Relaxed point defects in CaLa2Ni6 (P-3m1)

Each is one defect in a periodic cell, named by the atoms that it adds and removes. Nearby atoms may have rearranged, and its site needn't be the most stable one. Unless it was free, the lattice is the bulk crystal's, which may come from another functional.

One interstitial He atom (Ca6HeLa12Ni36), relaxed in r2SCAN with the lattice free:
55
Lattice="-0.0001 -8.8615 -0.0132 7.6884 13.2922 0.0197 0 -8.8425 12.6589" pbc="T T T"
Ni 7.653 4.419 0.016
Ni 5.164 8.85 0.022
Ca 2.564 -1.772 0.291
Ca 0.006 -5.9 0.436
Ca 5.123 2.961 0.449
He 2.564 0.087 0.933
Ni 2.564 -5.875 2.096
Ni 1.273 -3.691 2.075
Ni 0.016 -1.455 2.077
Ni 5.112 -1.455 2.077
Ni 3.855 5.171 2.088
Ni 6.368 5.192 2.088
Ni 6.449 9.622 2.094
Ni 1.119 -7.975 2.246
Ni 4.009 0.886 2.259
La 2.564 -1.461 3.521
La 5.179 3.01 3.596
La 7.638 7.441 3.602
Ni 0.01 -11.781 4.233
Ni 5.118 -2.919 4.246
Ni 2.564 -7.334 4.253
La 2.564 -4.41 4.718
La 0.034 -8.821 4.768
La 5.095 0.04 4.781
Ni 2.564 -8.842 6.338
Ni 1.277 -6.613 6.346
Ni 3.851 -6.613 6.346
Ni 5.131 -4.401 6.347
Ni 1.292 -2.194 6.34
Ni 3.836 -2.194 6.34
Ni 6.399 -2.19 6.358
Ni 7.686 0.03 6.354
Ni 6.417 2.24 6.365
La 2.564 -4.417 7.918
La 5.133 0.017 7.969
La 7.683 4.448 7.975
Ni 2.564 -10.317 8.434
Ni 5.132 -5.889 8.45
Ni 7.684 -1.458 8.456
La 0.009 -11.802 9.1
La 2.564 -7.368 9.086
La 5.12 -2.941 9.113
Ni 2.564 -2.98 10.527
Ni 0.011 -16.232 10.578
Ni 1.274 -14.023 10.57
Ni 1.283 -9.587 10.589
Ni 3.845 -9.587 10.589
Ni 5.117 -7.37 10.591
Ni 3.854 -5.162 10.583
Ni 6.415 -5.163 10.593
Ni 6.402 -0.732 10.6
Ca 2.564 -7.315 12.183
Ca 5.189 -2.955 12.23
Ca 7.627 1.476 12.236
Ni 2.564 -4.48 12.651
